Relaxed surfaces of AlTc2Zr3 (P-3m1)

Miller indices refer to the conventional cell with roughly a = 4.7 Å, c = 5.7 Å. A slab's termination, or an adsorbate's site, needn't be the most stable one. Unless it was free, the lattice is the bulk crystal's, which may come from another functional.

A (11-20) slab (5 Al, 10 Tc and 15 Zr atoms), relaxed in r2SCAN:
30
Lattice="5.7662 0 0 0 8.0929 0 0 0 24.3448" pbc="T T F"
Zr 4.564 1.28 7.441
Zr 1.203 6.813 7.441
Al 0 4.046 7.457
Zr 2.883 4.046 7.584
Tc 1.788 1.404 7.725
Tc 3.978 6.689 7.725
Al 0 0 9.738
Zr 1.028 2.688 9.844
Tc 3.894 2.683 9.813
Tc 1.872 5.409 9.813
Zr 4.738 5.405 9.844
Zr 2.883 0 9.878
Zr 4.748 1.343 12.172
Tc 1.87 1.353 12.172
Al 0 4.046 12.172
Zr 2.883 4.046 12.172
Zr 1.018 6.749 12.172
Tc 3.896 6.74 12.172
Zr 2.883 0 14.467
Zr 1.028 2.688 14.501
Tc 3.894 2.683 14.532
Tc 1.872 5.409 14.532
Zr 4.738 5.405 14.501
Al 0 0 14.607
Tc 1.788 1.404 16.62
Tc 3.978 6.689 16.62
Zr 2.883 4.046 16.761
Zr 4.564 1.28 16.904
Al 0 4.046 16.888
Zr 1.203 6.813 16.904

A (10-12) slab (5 Al, 10 Tc and 15 Zr atoms), relaxed in r2SCAN:
30
Lattice="4.6724 0 0 0 9.937 0 0 0 24.5262" pbc="T T F"
Zr 2.336 1.624 7.488
Al 0 3.356 7.537
Zr 2.336 5.12 7.602
Zr 2.336 8.254 7.551
Tc 0 6.623 7.74
Tc 0 0.046 7.871
Tc 2.336 3.331 9.801
Al 2.336 0.045 9.862
Zr 0 5.018 9.905
Zr 0 8.292 9.893
Zr 0 1.741 9.976
Tc 2.336 6.705 9.982
Tc 0 0.042 12.244
Zr 2.336 4.974 12.185
Zr 2.336 1.723 12.263
Tc 0 3.405 12.282
Al 0 6.692 12.263
Zr 2.336 8.41 12.342
Tc 2.336 6.679 14.544
Zr 0 1.706 14.55
Zr 0 5.092 14.633
Zr 0 8.366 14.621
Tc 2.336 0.116 14.725
Al 2.336 3.402 14.664
Tc 0 3.401 16.655
Tc 0 6.761 16.786
Zr 2.336 8.264 16.924
Al 0 0.091 16.989
Zr 2.336 1.823 17.039
Zr 2.336 5.13 16.976

A (10-10) slab (8 Al, 16 Tc and 24 Zr atoms), relaxed in r2SCAN:
48
Lattice="5.7662 0 0 0 9.3448 0 0 0 31.1857" pbc="T T F"
Zr 2.689 0 7.814
Al 2.822 4.672 7.954
Zr 4.79 2.39 8.787
Zr 4.79 6.955 8.787
Tc 2.037 2.302 8.972
Tc 2.037 7.043 8.972
Zr 1.051 4.672 10.127
Zr 0.93 0 10.175
Tc 3.879 0 10.192
Tc 3.998 4.672 10.243
Zr 2.887 2.338 11.538
Al 5.763 2.371 11.514
Zr 2.887 7.007 11.538
Al 5.763 6.974 11.514
Tc 1.846 0 12.897
Zr 4.712 0 12.892
Tc 1.87 4.672 12.902
Zr 4.739 4.672 12.932
Zr 1.043 2.337 14.232
Zr 1.043 7.008 14.232
Tc 3.908 2.329 14.254
Tc 3.908 7.016 14.254
Zr 2.877 0 15.59
Al 5.753 0 15.569
Al 0.013 4.672 15.617
Zr 2.89 4.672 15.596
Tc 1.858 2.343 16.931
Tc 1.858 7.002 16.931
Zr 4.723 2.335 16.954
Zr 4.723 7.009 16.954
Zr 1.028 0 18.254
Tc 3.896 0 18.284
Zr 1.054 4.672 18.294
Tc 3.92 4.672 18.288
Zr 2.879 2.334 19.648
Zr 2.879 7.011 19.648
Al 0.003 2.301 19.671
Al 0.003 7.043 19.671
Tc 1.768 0 20.943
Tc 1.887 4.672 20.994
Zr 4.836 4.672 21.011
Zr 4.715 0 21.058
Tc 3.729 2.37 22.214
Tc 3.729 6.975 22.214
Zr 0.976 2.283 22.399
Zr 0.976 7.062 22.399
Al 2.944 0 23.232
Zr 3.077 4.672 23.372

A (11-24) slab (9 Al, 18 Tc and 27 Zr atoms), relaxed in r2SCAN:
54
Lattice="8.0929 0 0 0 10.9807 0 0 0 25.5294" pbc="T T F"
Zr 1.432 5.639 7.722
Al 8.077 3.12 7.876
Zr 7.92 8.433 7.908
Tc 1.046 10.919 7.868
Zr 6.748 0.547 8.24
Tc 6.99 5.897 8.371
Zr 5.353 3.646 8.713
Tc 5.528 9.072 8.943
Al 3.998 1.042 9.006
Zr 4.227 6.547 9.034
Zr 2.69 9.472 9.322
Tc 2.69 4.097 9.47
Zr 1.313 1.55 9.948
Tc 1.398 7.077 9.966
Al 0.035 10.025 10.247
Zr 0.028 4.524 10.339
Tc 6.717 2.056 10.668
Zr 6.767 7.52 10.721
Tc 5.38 5.077 11.141
Zr 5.41 10.591 11.197
Zr 4.031 2.557 11.524
Al 4.034 8.069 11.478
Tc 2.69 0.012 11.879
Zr 2.727 5.507 11.869
Tc 1.35 3.074 12.399
Zr 1.363 8.599 12.413
Zr 0 0.566 12.765
Al 0 6.056 12.765
Zr 6.73 3.513 13.117
Tc 6.743 9.038 13.13
Tc 5.402 1.119 13.651
Zr 5.366 6.605 13.66
Zr 4.061 9.555 14.005
Al 4.059 4.043 14.051
Zr 2.683 1.521 14.333
Tc 2.713 7.035 14.388
Zr 1.325 4.591 14.808
Tc 1.376 10.056 14.862
Zr 8.065 7.588 15.19
Al 8.058 2.087 15.283
Tc 6.695 5.035 15.563
Zr 6.78 10.561 15.582
Tc 5.403 8.014 16.059
Zr 5.403 2.64 16.207
Al 4.095 0.089 16.523
Zr 3.865 5.565 16.495
Tc 2.564 3.039 16.587
Zr 2.74 8.466 16.816
Tc 1.103 6.214 17.158
Zr 1.345 0.585 17.29
Zr 0.173 3.679 17.622
Tc 7.047 1.192 17.662
Al 0.016 8.992 17.654
Zr 6.661 6.473 17.807

A (21-32) slab (8 Al, 16 Tc and 24 Zr atoms), relaxed in r2SCAN:
48
Lattice="7.4216 0 0 -1.5384 10.8724 0 0 0 24.5346" pbc="T T F"
Zr 5.208 4.383 7.512
Al 3.002 2.481 7.604
Zr 0.439 0.837 7.659
Zr 2.442 7.746 7.667
Tc 4.4 9.481 7.805
Tc -0.182 6.064 7.963
Al -0.081 9.083 8.58
Zr 2.281 10.823 8.742
Zr 0.716 3.728 8.867
Tc 5.847 1.992 8.959
Tc 3.064 5.42 8.959
Zr 5.116 7.273 9.024
Tc 1.464 1.222 10.08
Al 5.921 4.865 10.221
Zr 0.737 6.674 10.242
Zr 5.123 10.259 10.228
Zr 3.654 3.096 10.277
Tc 2.877 8.503 10.318
Al 4.402 0.569 11.543
Zr 6.69 2.411 11.547
Tc 1.387 4.263 11.618
Tc 5.893 7.84 11.643
Zr 0.581 9.717 11.558
Zr 3.653 6.054 11.658
Tc 7.344 0.057 12.891
Zr 2.162 1.843 12.876
Tc 4.428 3.634 12.916
Zr 6.547 5.486 12.987
Al 1.413 7.328 12.992
Zr 3.696 9.052 12.977
Tc 1.4 10.266 14.217
Zr 5.079 1.223 14.293
Al -0.105 3.032 14.314
Zr 2.162 4.801 14.257
Zr -0.846 8.511 14.306
Tc 4.352 6.675 14.454
Zr 0.7 0.624 15.51
Tc 2.752 2.477 15.576
Tc -0.031 5.905 15.575
Zr 5.099 4.169 15.668
Zr 1.996 7.947 15.792
Al 4.358 9.686 15.955
Tc 5.998 1.833 16.572
Tc -0.123 9.289 16.73
Zr 3.374 0.151 16.867
Al 2.814 5.416 16.93
Zr 5.376 7.06 16.876
Zr 0.607 3.514 17.022

A (11-23) slab (14 Al, 28 Tc and 42 Zr atoms), relaxed in r2SCAN:
84
Lattice="9.937 0 0 3.346 14.783 0 0 0 25.39" pbc="T T F"
Al 3.347 14.515 7.523
Tc 4.211 5.154 7.939
Tc 10.954 12.619 7.916
Zr 7.187 0.25 8.229
Zr 1.518 5.285 8.328
Zr 3.877 7.613 8.273
Zr 8.152 12.724 8.288
Zr 9.579 2.654 8.422
Zr 6.237 10.177 8.465
Al 6.699 3.081 8.882
Al 3.389 10.401 8.903
Tc 8.854 5.147 9.074
Tc 5.521 12.647 9.064
Tc 4.57 0.408 9.258
Tc 11.207 7.791 9.268
Zr 3.844 3.194 9.544
Zr 10.488 10.56 9.527
Zr 8.375 7.963 9.643
Zr 1.752 0.59 9.653
Zr 6.099 5.749 9.719
Zr 12.738 13.063 9.826
Tc 8.873 0.999 10.437
Al 3.34 5.846 10.428
Tc 5.558 8.426 10.407
Al 9.972 13.248 10.399
Tc 1.207 3.436 10.523
Tc 7.839 10.848 10.471
Zr 6.167 1.257 11.249
Zr 8.313 3.704 11.216
Zr 10.501 6.122 11.236
Zr 5.007 11.098 11.247
Zr 7.211 13.529 11.22
Zr 2.86 8.63 11.282
Al 3.357 1.546 11.842
Al 9.976 8.938 11.823
Tc 5.501 3.966 11.863
Tc 7.789 6.474 11.925
Tc 12.133 11.321 11.893
Tc 4.5 13.836 11.977
Zr 0.555 1.711 12.633
Zr 7.194 9.113 12.615
Zr 5.019 6.668 12.695
Zr 11.66 14.06 12.695
Zr 2.844 4.223 12.775
Zr 9.483 11.626 12.757
Tc 8.884 14.283 13.413
Tc 7.842 2.015 13.497
Tc 2.249 6.863 13.465
Tc 4.537 9.371 13.527
Al 6.681 11.79 13.548
Al 9.999 4.399 13.567
Zr 5.031 2.239 14.143
Zr 7.178 4.707 14.108
Zr 3.871 12.079 14.141
Zr 9.474 7.214 14.154
Zr 11.662 9.632 14.174
Zr 6.173 14.591 14.17
Tc 2.199 2.488 14.919
Tc 8.831 9.9 14.867
Al 0.066 0.089 14.991
Tc 4.48 4.91 14.983
Al 6.698 7.49 14.962
Tc 11.102 12.338 14.953
Zr 7.237 0.273 15.564
Zr 1.663 5.374 15.747
Zr 3.939 7.588 15.671
Zr 8.286 12.747 15.737
Zr 6.194 10.142 15.846
Zr 9.487 2.776 15.863
Tc 8.768 5.546 16.122
Tc 5.468 12.928 16.132
Tc 4.517 0.69 16.326
Tc 11.121 8.189 16.316
Al 6.649 2.935 16.487
Al 3.339 10.255 16.508
Zr 3.801 3.16 16.925
Zr 10.396 10.682 16.968
Zr 1.886 0.612 17.102
Zr 6.161 5.723 17.117
Zr 8.52 8.051 17.062
Zr 12.788 13.086 17.161
Tc 9.021 0.717 17.474
Tc 5.827 8.183 17.451
Al 10.036 13.605 17.867

A (21-33) slab (18 Al, 36 Tc and 54 Zr atoms), relaxed in r2SCAN:
108
Lattice="12.3621 0 0 1.766 14.7378 0 0 0 25.7709" pbc="T T F"
Al 12.068 0.116 7.638
Zr 4.304 13.358 7.928
Zr 3.611 5.817 7.966
Zr 8.869 4.408 8.228
Tc 6.408 5.39 8.177
Zr 9.709 11.811 8.208
Tc 7.277 12.776 8.152
Zr 1.682 2.052 8.407
Zr 2.526 9.358 8.431
Al 4.299 0.892 8.629
Al 5.161 8.252 8.621
Tc 11.547 2.885 8.67
Tc 12.433 10.352 8.745
Zr 7.941 7.251 8.918
Zr 8.84 14.63 8.895
Tc 11.426 13.631 9.214
Zr 0.745 5.106 9.254
Tc 10.465 6.181 9.264
Zr 1.626 12.462 9.292
Zr 6.136 3.097 9.514
Zr 7.014 10.457 9.502
Tc 4.264 11.328 9.612
Tc 3.419 3.956 9.666
Al 9.757 9.273 9.723
Al 8.837 1.933 9.8
Zr 12.366 8.087 10.111
Zr 11.443 0.769 10.235
Tc 2.703 7.125 10.158
Tc 3.555 14.518 10.186
Zr 6.219 13.435 10.496
Zr 5.36 6.086 10.553
Tc 8.824 12.349 10.75
Tc 7.944 4.962 10.795
Zr 10.584 3.957 10.934
Zr 11.459 11.327 10.904
Al 0.879 2.881 11.016
Al 1.719 10.209 11.01
Zr 3.527 1.727 11.318
Zr 4.394 9.115 11.307
Tc 6.187 0.781 11.411
Tc 7.056 8.156 11.435
Zr 9.706 7.037 11.693
Zr 10.568 14.405 11.692
Tc 12.382 5.893 11.922
Zr 3.511 12.307 12.046
Tc 13.246 13.271 11.971
Zr 2.639 4.953 12.061
Al 5.332 3.772 12.239
Al 6.232 11.138 12.226
Zr 7.944 2.666 12.534
Zr 8.836 10.029 12.491
Tc 10.594 1.695 12.719
Tc 11.5 9.038 12.666
Zr 0.883 0.601 12.885
Zr 1.766 7.97 12.885
Tc 4.394 6.901 13.105
Tc 5.3 14.244 13.052
Zr 7.95 13.273 13.237
Zr 7.058 5.911 13.28
Al 9.662 4.801 13.545
Al 10.562 12.168 13.532
Zr 12.383 3.632 13.725
Zr 13.255 10.986 13.71
Tc 2.648 2.668 13.8
Tc 3.512 10.047 13.849
Zr 5.326 1.535 14.079
Zr 6.189 8.902 14.078
Tc 8.838 7.784 14.336
Tc 7.941 0.421 14.36
Zr 11.5 6.824 14.464
Zr 12.367 14.212 14.453
Al 1.813 5.73 14.761
Zr 5.31 11.982 14.837
Al 2.653 13.059 14.755
Zr 4.435 4.613 14.867
Tc 7.07 3.59 15.021
Tc 7.95 10.978 14.976
Zr 10.534 9.853 15.218
Zr 9.675 2.505 15.275
Zr 2.685 0.433 15.536
Tc 12.339 1.421 15.585
Tc 13.191 8.814 15.613
Zr 3.528 7.852 15.66
Al 6.137 6.666 16.048
Al 7.057 14.006 15.971
Tc 12.475 11.984 16.105
Tc 11.63 4.611 16.159
Zr 8.88 5.482 16.269
Zr 9.758 12.843 16.257
Zr 1.906 3.477 16.479
Tc 5.429 9.758 16.507
Zr 2.787 10.833 16.517
Tc 4.468 2.308 16.557
Zr 7.054 1.309 16.876
Zr 7.953 8.688 16.853
Tc 3.461 5.587 17.026
Al 9.829 0.309 17.142
Tc 4.348 13.055 17.101
Al 10.733 7.688 17.15
Zr 1.006 6.581 17.34
Zr 1.85 13.887 17.363
Zr 7.025 11.531 17.543
Tc 8.617 3.163 17.619
Zr 6.185 4.128 17.563
Tc 9.487 10.55 17.594
Zr 11.591 2.582 17.843
Zr 12.283 10.123 17.805
Al 2.06 1.086 18.133

A (22-41) slab (18 Al, 36 Tc and 54 Zr atoms), relaxed in r2SCAN:
108
Lattice="12.443 0 0 -5.2636 15.306 0 0 0 25.3036" pbc="T T F"
Zr 2.319 1.24 7.789
Zr 2.711 6.592 7.885
Zr 0.088 14.278 7.918
Tc 0.337 11.752 8.03
Al 5.216 1.921 8.096
Tc 3.104 3.965 8.104
Al 2.678 9.509 8.085
Zr 5.629 4.874 8.311
Zr 2.9 12.497 8.288
Zr 7.986 2.674 8.738
Tc 5.209 7.555 8.679
Zr 5.348 10.379 8.712
Tc 2.603 15.211 8.69
Zr 10.525 0.652 8.899
Zr 7.86 8.306 8.9
Tc 8.178 5.578 9.127
Tc 5.466 13.215 9.12
Al 10.654 3.657 9.227
Al 8.031 11.249 9.199
Zr -1.559 6.648 9.281
Zr -4.334 14.212 9.399
Tc 0.793 1.664 9.695
Zr 0.988 4.567 9.722
Tc -1.971 9.265 9.733
Zr -1.695 12.257 9.708
Tc -1.705 15.172 9.872
Tc 1.066 7.383 9.957
Zr 0.781 10.245 10.062
Zr 3.559 2.687 10.285
Al 3.646 5.514 10.319
Al 0.994 13.069 10.32
Zr 6.302 0.724 10.612
Zr 3.652 8.377 10.575
Tc 6.247 3.561 10.773
Tc 3.544 11.207 10.754
Zr 6.284 6.43 11.034
Zr 3.616 14.067 11.025
Tc 8.979 1.631 11.122
Tc 6.323 9.293 11.123
Al 8.984 7.348 11.334
Zr 6.218 12.124 11.343
Zr 8.86 4.459 11.364
Al 6.277 15.031 11.437
Zr -0.815 2.579 11.716
Zr -3.426 10.198 11.697
Tc -0.89 5.43 11.769
Tc -3.522 13.083 11.798
Zr -0.844 8.245 12.015
Zr 1.798 0.598 12.091
Tc -0.757 11.163 12.207
Tc 1.841 3.504 12.264
Zr 1.74 6.296 12.394
Zr -0.873 13.959 12.403
Al 1.803 9.231 12.559
Al 4.5 1.494 12.744
Zr 4.562 4.43 12.909
Zr 1.911 12.073 12.9
Tc 4.462 7.221 13.04
Tc 1.795 14.868 13.097
Zr 4.504 10.127 13.212
Zr 7.146 2.481 13.289
Tc 7.192 5.296 13.535
Tc 4.561 12.948 13.506
Zr 9.728 0.528 13.607
Zr 7.117 8.147 13.588
Zr 9.885 6.266 13.94
Al 7.204 11.001 13.867
Al 9.761 3.377 13.97
Zr 7.264 13.908 13.961
Tc -0.021 1.432 14.181
Tc -2.677 9.095 14.182
Zr 0.018 4.295 14.27
Zr -2.578 11.965 14.279
Tc 0.055 7.165 14.53
Tc -2.506 14.824 14.549
Zr 2.65 2.348 14.729
Zr 0.001 10.001 14.692
Al 2.656 5.211 14.985
Zr 2.744 8.038 15.019
Al 0.045 12.962 14.983
Zr 5.521 0.48 15.241
Tc 5.236 3.342 15.346
Tc 2.744 10.86 15.432
Tc 8.273 1.46 15.571
Zr 5.314 6.158 15.581
Tc 5.509 9.061 15.608
Zr 2.734 13.774 15.596
Zr 5.373 11.819 15.905
Zr 7.861 4.078 16.022
Al 8.091 7.068 16.076
Al 5.45 14.783 16.105
Tc 10.567 5.148 16.176
Tc 8.016 12.817 16.184
Zr 10.885 2.419 16.404
Zr 8.22 10.074 16.405
Zr 0.954 0.346 16.591
Tc 1.094 3.17 16.625
Zr -1.684 8.051 16.566
Tc -1.565 10.82 16.614
Zr 0.674 5.852 16.992
Zr -1.861 13.534 17.015
Al 3.624 1.216 17.219
Tc 3.198 6.761 17.2
Al 1.086 8.804 17.208
Tc 0.702 14.279 17.274
Zr 3.591 4.133 17.419
Zr 0.95 11.753 17.386
Zr 3.983 9.485 17.514

A (12-32) slab (8 Al, 16 Tc and 24 Zr atoms), relaxed in r2SCAN:
48
Lattice="7.4216 0 0 1.5384 10.8724 0 0 0 25.3016" pbc="T T F"
Zr 3.458 3.699 7.632
Al 7.376 0.416 7.93
Tc 4.441 9.382 7.904
Zr 0.852 5.425 8.06
Zr 5.142 6.875 8.33
Tc 4.647 1.541 8.609
Zr 2.244 8.36 8.796
Tc 1.381 2.913 8.908
Al 5.96 4.067 8.995
Zr 6.74 9.689 9.207
Zr 2.301 0.296 9.622
Tc 2.99 5.628 9.621
Tc 7.373 7.024 10.088
Zr 6.606 1.599 10.332
Al 4.494 8.536 10.541
Zr 3.751 3.022 10.681
Zr 0.754 4.463 11.034
Tc 1.575 9.879 11.07
Zr 5.126 5.805 11.47
Tc 4.394 0.372 11.614
Zr 2.231 7.284 11.92
Al 1.522 1.781 12.013
Tc 5.978 3.235 12.448
Zr 6.744 8.69 12.371
Tc 2.914 4.589 12.854
Zr 3.687 10.006 12.931
Al 7.37 6.043 13.288
Zr 6.661 0.54 13.382
Tc 4.499 7.452 13.688
Zr 3.767 2.019 13.831
Tc 1.434 8.817 14.232
Zr 0.717 3.36 14.268
Zr 5.142 4.802 14.621
Al 5.937 10.16 14.76
Zr 2.287 6.224 14.969
Tc 1.52 0.8 15.213
Tc 5.903 2.196 15.68
Zr 6.592 7.528 15.679
Zr 3.691 9.008 16.095
Al 2.932 3.757 16.307
Tc 7.511 4.911 16.394
Zr 8.187 10.336 16.506
Tc 4.246 6.283 16.692
Zr 3.75 0.948 16.972
Zr 0.619 2.399 17.241
Al 1.517 7.408 17.371
Tc 5.99 9.314 17.397
Zr 5.435 4.125 17.67

A (11-23) slab (14 Al, 28 Tc and 42 Zr atoms), relaxed in r2SCAN:
84
Lattice="9.937 0 0 -3.346 14.783 0 0 0 25.4834" pbc="T T F"
Al 3.186 11.465 7.635
Tc 6.586 11.971 7.945
Tc 0.12 12.028 8.048
Al 0.604 9.256 8.18
Zr 4.856 7.026 8.292
Zr 4.998 13.832 8.338
Zr 1.696 13.926 8.334
Zr 1.72 6.618 8.417
Zr -1.522 7.126 8.374
Zr -1.791 14.039 8.397
Al 6.721 1.399 9.073
Tc 3.18 8.848 9.064
Tc -0.078 1.303 9.201
Tc 6.64 8.688 9.211
Tc 3.362 1.32 9.39
Zr 4.923 3.628 9.537
Zr 1.626 3.464 9.606
Zr 8.415 3.64 9.692
Zr -1.584 10.955 9.697
Zr 5.01 11.032 9.827
Zr 1.744 11.115 10.008
Tc -0.006 5.903 10.335
Al 6.619 5.934 10.304
Tc 3.368 5.863 10.381
Al -0.049 13.222 10.55
Tc 3.329 13.278 10.586
Tc 6.676 13.194 10.724
Zr 4.934 8.138 11.233
Zr 1.579 8.158 11.152
Zr 1.646 0.677 11.316
Zr 8.347 0.666 11.288
Zr -1.584 8.101 11.328
Zr 5.044 0.662 11.365
Al 3.374 2.962 11.83
Tc 6.612 2.973 11.789
Tc 0.046 2.954 11.906
Tc 3.366 10.324 12.124
Tc -0.01 10.393 12.074
Al 6.734 10.363 12.056
Zr 1.622 5.163 12.548
Zr 8.285 5.127 12.61
Zr 5.034 5.147 12.674
Zr 4.953 12.552 12.81
Zr -1.572 12.536 12.936
Zr 1.702 12.572 12.873
Tc 0.061 7.306 13.41
Al 3.253 7.336 13.427
Tc 6.622 7.375 13.36
Tc 0.004 14.745 13.577
Al -3.323 14.737 13.653
Tc 3.375 14.726 13.694
Zr 8.29 2.254 14.118
Zr 1.751 2.239 14.167
Zr 4.986 2.25 14.195
Zr 1.635 9.598 14.156
Zr -1.529 9.541 14.331
Zr 5.054 9.561 14.25
Tc 3.312 4.505 14.76
Tc 6.659 4.421 14.898
Al 0.1 4.477 14.934
Tc 0.057 11.796 15.149
Tc 6.619 11.836 15.102
Al 3.369 11.766 15.179
Zr 8.243 6.584 15.476
Zr 4.978 6.667 15.657
Zr 1.634 6.744 15.786
Zr 1.572 14.059 15.791
Zr 5.064 14.071 15.947
Zr -1.575 14.235 15.877
Tc 0.035 1.596 16.093
Tc 3.475 1.613 16.282
Tc 3.347 9.011 16.273
Al 6.612 1.517 16.41
Tc 6.808 8.851 16.42
Zr 1.841 3.66 17.086
Zr 8.291 3.773 17.15
Zr 4.989 3.867 17.145
Zr 1.572 10.573 17.11
Zr -1.669 11.081 17.066
Zr 5.132 10.673 17.192
Al -0.553 8.443 17.304
Tc -0.07 5.671 17.435
Tc 3.401 5.728 17.539
Al 6.802 6.234 17.849

A (21-33) slab (9 Al, 18 Tc and 27 Zr atoms), relaxed in r2SCAN with the first 21 atoms held:
54
Lattice="7.4216 0 0 -1.4708 12.2743 0 0 0 25.5202" pbc="T T F"
Tc 1.563 7.302 10.729
Zr 2.199 10.046 10.84
Al 4.48 0.537 11.09
Zr 5.291 3.302 11.341
Tc 5.926 6.046 11.452
Zr -0.702 8.809 11.689
Tc 0.092 11.572 11.926
Zr 2.199 2.042 12.036
Al 3.009 4.807 12.287
Zr 3.82 7.572 12.538
Tc 4.456 10.316 12.648
Zr 6.72 0.805 12.885
Tc 0.092 3.568 13.123
Zr 0.728 6.312 13.233
Al 1.538 9.078 13.484
Zr 2.349 11.843 13.734
Tc 4.456 2.313 13.845
Zr 5.249 5.076 14.082
Tc 6.043 7.839 14.319
Zr -0.743 10.583 14.43
Al 1.538 1.074 14.681
Al 5.876 12.068 7.615
Zr 1.065 2.699 7.93
Tc 1.292 5.685 8.163
Zr 1.992 8.245 8.184
Zr 5.157 1.453 8.43
Tc 3.215 11.149 8.598
Al 6.033 4.178 8.654
Zr -0.712 7.039 8.913
Tc -0.01 9.731 9.188
Zr 2.293 0.136 9.256
Zr 3.628 5.717 9.542
Tc 3.057 2.922 9.646
Al 4.447 8.534 9.805
Tc 0.005 1.807 10.198
Zr 5.294 11.278 10.187
Zr 0.762 4.58 10.519
Zr 2.311 3.829 14.877
Tc 3.005 6.591 14.988
Zr 3.796 9.287 15.238
Tc 4.519 12.041 15.599
Zr 6.646 2.554 15.653
Al 0.068 5.3 15.989
Tc 1.432 10.961 16.122
Zr 0.907 8.152 16.215
Zr 3.753 1.438 16.477
Tc 4.537 4.253 16.527
Zr 5.281 6.868 16.854
Tc 1.498 2.724 17.034
Al 5.95 9.752 17.139
Zr 0.782 0.225 17.317
Zr 2.565 5.66 17.543
Tc 3.208 8.183 17.593
Zr 3.354 11.001 17.808

A (10-13) slab (12 Al, 24 Tc and 36 Zr atoms), relaxed in r2SCAN:
72
Lattice="9.3448 0 0 2.3362 13.4392 0 0 0 25.4169" pbc="T T F"
Al 9.348 0.329 7.6
Zr 2.504 1.697 7.999
Zr 6.844 1.693 8
Tc 9.343 3.059 8.21
Tc 4.665 3.277 8.319
Zr 2.234 4.826 8.342
Zr 7.11 4.82 8.342
Zr 2.355 8.096 8.85
Zr 6.988 8.097 8.835
Tc 4.676 6.481 9
Tc 9.333 6.482 8.98
Al 9.328 9.719 9.232
Al 4.688 9.784 9.219
Zr 2.33 11.472 9.499
Zr 7.014 11.568 9.472
Tc 4.647 13.073 9.816
Tc 9.371 13.077 9.816
Zr 4.671 1.195 10.132
Zr 9.346 1.24 10.155
Tc 2.329 2.898 10.471
Tc 7.014 2.894 10.469
Zr 4.672 4.485 10.666
Zr 9.344 4.473 10.669
Al 2.336 6.168 10.909
Al 7.009 6.169 10.902
Zr 4.678 7.791 11.364
Zr 9.34 7.783 11.384
Tc 2.335 9.352 11.427
Tc 7.011 9.38 11.399
Zr 4.674 11.046 11.802
Zr 9.343 11.042 11.8
Tc 2.335 12.632 12.123
Tc 7.01 12.644 12.098
Zr 2.335 0.783 12.367
Zr 7.01 0.783 12.369
Al 4.672 2.468 12.683
Al 9.346 2.481 12.734
Zr 7.007 4.166 13.048
Zr 2.337 4.165 13.05
Tc 9.343 5.743 13.318
Tc 4.673 5.755 13.293
Zr 2.335 7.341 13.615
Zr 7.011 7.345 13.616
Tc 4.674 9.035 13.99
Tc 9.343 9.007 14.018
Zr 7.014 10.605 14.033
Zr 2.331 10.596 14.053
Al 4.673 12.219 14.508
Al 9.344 12.218 14.515
Zr 4.674 0.475 14.748
Zr 9.345 0.463 14.751
Tc 2.343 2.05 14.946
Tc 7.003 2.054 14.948
Zr 4.671 3.709 15.261
Zr 9.347 3.753 15.285
Tc 2.362 5.315 15.601
Tc 6.982 5.311 15.601
Zr 9.339 6.819 15.945
Zr 4.679 6.915 15.918
Al 2.321 8.604 16.198
Al 7.025 8.668 16.185
Tc 2.333 11.906 16.417
Tc 7.02 11.906 16.437
Zr 4.653 10.292 16.567
Zr 9.365 10.29 16.582
Zr 2.438 0.122 17.075
Zr 6.908 0.128 17.075
Tc 9.353 1.671 17.098
Tc 4.674 1.89 17.207
Zr 2.168 3.251 17.418
Zr 7.174 3.255 17.417
Al 4.67 4.619 17.817
